Relaxed structures: Pbca HfO2(010) on P-31m CaSb2O6(10-12)

2 cells of HfO2(010) on 1 of CaSb2O6(10-12), with [001] along [1-210]; the film is strained by +3.0% and +0.8% in the plane and −1.5% along its normal. The learned potential PET-MAD placed the film on the substrate, for up to three pairs of terminations. DFT then relaxed up to 6 Å on each side of the interface, with the rest of the substrate held and the rest of the film rigid, and the same atoms of each slab alone.

The interface (9 Ca, 32 Hf, 118 O and 18 Sb atoms), relaxed in r2SCAN+rVV10:
177
Lattice="5.2529 0 0 0 10.3765 0 0 0 53.76" pbc="T T F"
O 0.465 4.649 7.217
O 4.795 1.276 7.385
Sb 0.31 2.856 7.988
O 3.603 6.506 7.994
Ca 5.187 9.666 8.409
O 0.934 7.487 8.544
O 1.991 2.406 8.595
Sb 5.198 5.731 8.831
O 4.58 3.854 9.368
O 3.241 9.002 9.405
Sb 2.6 7.085 9.584
O 1.619 5.382 9.882
O 0.94 0.024 10.309
Ca 2.639 3.29 10.509
O 4.266 6.444 10.493
O 3.605 1.064 10.872
Sb 2.615 9.729 11.165
O 1.91 7.878 11.308
O 0.698 2.525 11.704
Sb 5.244 0.677 11.932
O 4.281 9.319 12.185
O 3.606 4.025 12.506
Ca 5.237 7.164 12.581
O 1.66 0.017 12.801
O 0.966 5.055 13.075
Sb 0 3.338 13.378
O 4.559 1.484 13.606
O 3.32 6.522 13.88
Sb 2.626 4.668 14.107
O 1.66 2.952 14.411
O 0.966 7.99 14.684
Ca 2.626 0.809 14.836
O 4.287 4.005 14.989
O 3.593 9.044 15.262
Sb 2.626 7.327 15.566
O 1.933 5.473 15.793
O 0.694 0.135 16.067
Sb 0 8.657 16.295
O 4.287 6.94 16.598
O 3.593 1.602 16.872
Ca 0 4.798 17.024
O 1.66 7.994 17.176
O 0.966 2.656 17.45
Sb 0 0.939 17.753
O 4.559 9.462 17.981
O 3.32 4.123 18.254
Sb 2.626 2.269 18.482
O 1.66 0.552 18.785
O 0.966 5.591 19.059
Ca 2.626 8.787 19.211
O 4.287 1.606 19.363
O 3.593 6.645 19.637
Sb 2.626 4.928 19.94
O 1.933 3.074 20.168
O 0.694 8.112 20.442
Sb 0 6.258 20.669
O 4.287 4.541 20.973
O 3.559 9.58 21.168
Ca 5.248 2.436 21.46
O 1.659 5.591 21.569
O 0.971 0.279 21.682
Sb 5.229 8.949 22.067
O 4.534 7.087 22.324
O 3.153 1.872 22.627
Sb 2.595 10.331 22.741
O 1.625 8.606 23.156
O 4.35 9.947 23.507
O 0.899 3.154 23.728
Ca 2.656 6.451 23.72
O 3.514 4.198 24.416
O 1.931 0.583 24.53
Sb 2.581 2.444 24.46
O 4.165 7.903 24.85
O 0.624 5.496 25.09
O 4.241 1.898 25.349
Sb 5.175 3.67 25.384
Ca 0.078 10.02 25.534
Sb 5.033 6.924 26.145
O 1.615 2.905 26.254
O 1.295 8.166 26.564
O 3.437 5.973 26.755
O 4.705 3.667 27.339
O 0.257 0.829 27.569
O 4.395 8.639 27.739
O 0.523 6.08 27.79
Hf 0.941 2.614 28.358
Hf 3.939 5.325 28.538
Hf 0.997 7.949 28.581
Hf 4.097 0.017 28.718
O 2.606 1.445 29.294
O 2.403 4.001 29.296
O 2.536 6.64 29.462
O 2.387 9.247 29.463
O 5.156 3.986 29.796
O 5.129 1.474 29.937
O 5.036 6.643 29.995
O 5.18 9.255 30.033
Hf 1.334 5.325 30.715
Hf 1.398 0.22 30.84
Hf 3.624 2.79 30.753
Hf 3.582 7.919 30.828
O 1.876 2.122 31.709
O 3.135 4.702 31.675
O 1.827 7.284 31.746
O 3.164 9.917 31.723
O 4.48 2.119 32.499
O 0.499 4.69 32.478
O 0.546 9.924 32.548
O 4.444 7.318 32.559
Hf 4.001 0.174 33.45
Hf 0.985 2.772 33.449
Hf 4.001 5.362 33.45
Hf 0.985 7.96 33.449
O 2.425 1.43 34.336
O 2.562 4.025 34.337
O 2.425 6.618 34.336
O 2.562 9.213 34.337
O 5.189 1.451 34.813
O 5.053 4.043 34.812
O 5.189 6.64 34.813
O 5.053 9.232 34.812
Hf 1.376 0.111 35.699
Hf 3.613 2.705 35.7
Hf 1.376 5.299 35.699
Hf 3.613 7.894 35.7
O 3.145 0.771 36.633
O 1.838 3.365 36.631
O 3.145 5.96 36.633
O 1.838 8.553 36.631
O 0.518 0.772 37.428
O 4.465 3.365 37.429
O 0.518 5.96 37.428
O 4.465 8.553 37.429
Hf 4.004 0.109 38.361
Hf 0.987 2.706 38.361
Hf 4.004 5.297 38.361
Hf 0.987 7.895 38.361
O 2.564 1.449 39.247
O 2.426 4.042 39.248
O 2.564 6.638 39.247
O 2.426 9.23 39.248
O 5.053 1.431 39.723
O 5.189 4.027 39.723
O 5.053 6.62 39.723
O 5.189 9.215 39.723
Hf 1.376 0.176 40.61
Hf 3.613 2.77 40.61
Hf 1.376 5.364 40.61
Hf 3.613 7.958 40.61
O 1.833 2.114 41.541
O 3.156 4.709 41.542
O 1.833 7.302 41.541
O 3.156 9.897 41.542
O 4.479 2.081 42.347
O 0.511 4.675 42.345
O 4.479 7.269 42.347
O 0.511 9.864 42.345
Hf 4.054 0.155 43.284
Hf 0.937 2.75 43.285
Hf 4.054 5.344 43.284
Hf 0.937 7.938 43.285
O 2.476 1.473 44.077
O 2.515 4.067 44.077
O 2.476 6.661 44.077
O 2.515 9.255 44.077
O 5.226 1.405 44.731
O 5.018 3.999 44.73
O 5.226 6.593 44.731
O 5.018 9.188 44.73
Hf 1.543 0.062 45.49
Hf 3.447 2.655 45.49
Hf 1.543 5.25 45.49
Hf 3.447 7.843 45.49
O 2.88 1.069 46.527
O 2.11 3.662 46.527
O 2.88 6.257 46.527
O 2.11 8.851 46.527

The strained slab of Pbca HfO2(010) alone (32 Hf and 64 O atoms), relaxed in r2SCAN+rVV10:
96
Lattice="5.2529 0 0 0 10.3765 0 0 0 32" pbc="T T F"
O 0.291 1.044 6.534
O 4.704 3.638 6.534
O 0.292 6.232 6.534
O 4.704 8.826 6.534
Hf 4.172 0.068 7.54
Hf 0.822 2.663 7.541
Hf 4.172 5.256 7.54
Hf 0.822 7.851 7.541
O 2.604 1.406 8.317
O 2.391 4 8.316
O 2.604 6.594 8.317
O 2.391 9.189 8.316
O 5.101 1.477 8.96
O 5.146 4.071 8.96
O 5.101 6.665 8.96
O 5.146 9.259 8.96
Hf 1.426 0.158 9.748
Hf 3.568 2.751 9.749
Hf 1.426 5.346 9.748
Hf 3.568 7.939 9.749
O 1.855 2.087 10.689
O 3.139 4.68 10.689
O 1.855 7.275 10.689
O 3.139 9.869 10.689
O 4.461 2.122 11.493
O 0.533 4.716 11.493
O 4.461 7.31 11.493
O 0.533 9.904 11.493
Hf 4.005 0.173 12.42
Hf 0.989 2.771 12.419
Hf 4.005 5.362 12.42
Hf 0.989 7.96 12.419
O 2.429 1.429 13.306
O 2.565 4.024 13.307
O 2.429 6.618 13.306
O 2.565 9.213 13.307
O 5.192 1.451 13.783
O 5.056 4.043 13.782
O 5.192 6.639 13.783
O 5.056 9.231 13.782
Hf 1.379 0.111 14.669
Hf 3.617 2.705 14.67
Hf 1.379 5.299 14.669
Hf 3.617 7.893 14.67
O 3.149 0.771 15.603
O 1.841 3.364 15.601
O 3.149 5.959 15.603
O 1.841 8.553 15.601
O 0.522 0.771 16.398
O 4.468 3.364 16.399
O 0.522 5.959 16.398
O 4.468 8.552 16.399
Hf 4.008 0.108 17.331
Hf 0.99 2.706 17.331
Hf 4.008 5.297 17.331
Hf 0.99 7.894 17.331
O 2.567 1.448 18.217
O 2.43 4.042 18.218
O 2.567 6.637 18.217
O 2.43 9.23 18.218
O 5.056 1.431 18.693
O 5.192 4.026 18.694
O 5.056 6.619 18.693
O 5.192 9.214 18.694
Hf 1.379 0.175 19.58
Hf 3.616 2.769 19.58
Hf 1.379 5.364 19.58
Hf 3.616 7.957 19.58
O 1.837 2.113 20.512
O 3.16 4.708 20.512
O 1.837 7.301 20.512
O 3.16 9.896 20.512
O 4.482 2.08 21.317
O 0.514 4.675 21.315
O 4.482 7.269 21.317
O 0.514 9.863 21.315
Hf 4.057 0.155 22.254
Hf 0.94 2.749 22.255
Hf 4.057 5.343 22.254
Hf 0.94 7.937 22.255
O 2.48 1.472 23.047
O 2.518 4.066 23.047
O 2.48 6.66 23.047
O 2.518 9.254 23.047
O 5.229 1.405 23.701
O 5.021 3.999 23.7
O 5.229 6.593 23.701
O 5.021 9.187 23.7
Hf 1.547 0.061 24.46
Hf 3.45 2.655 24.46
Hf 1.547 5.25 24.46
Hf 3.45 7.843 24.46
O 2.883 1.068 25.497
O 2.113 3.662 25.497
O 2.883 6.256 25.497
O 2.113 8.85 25.497
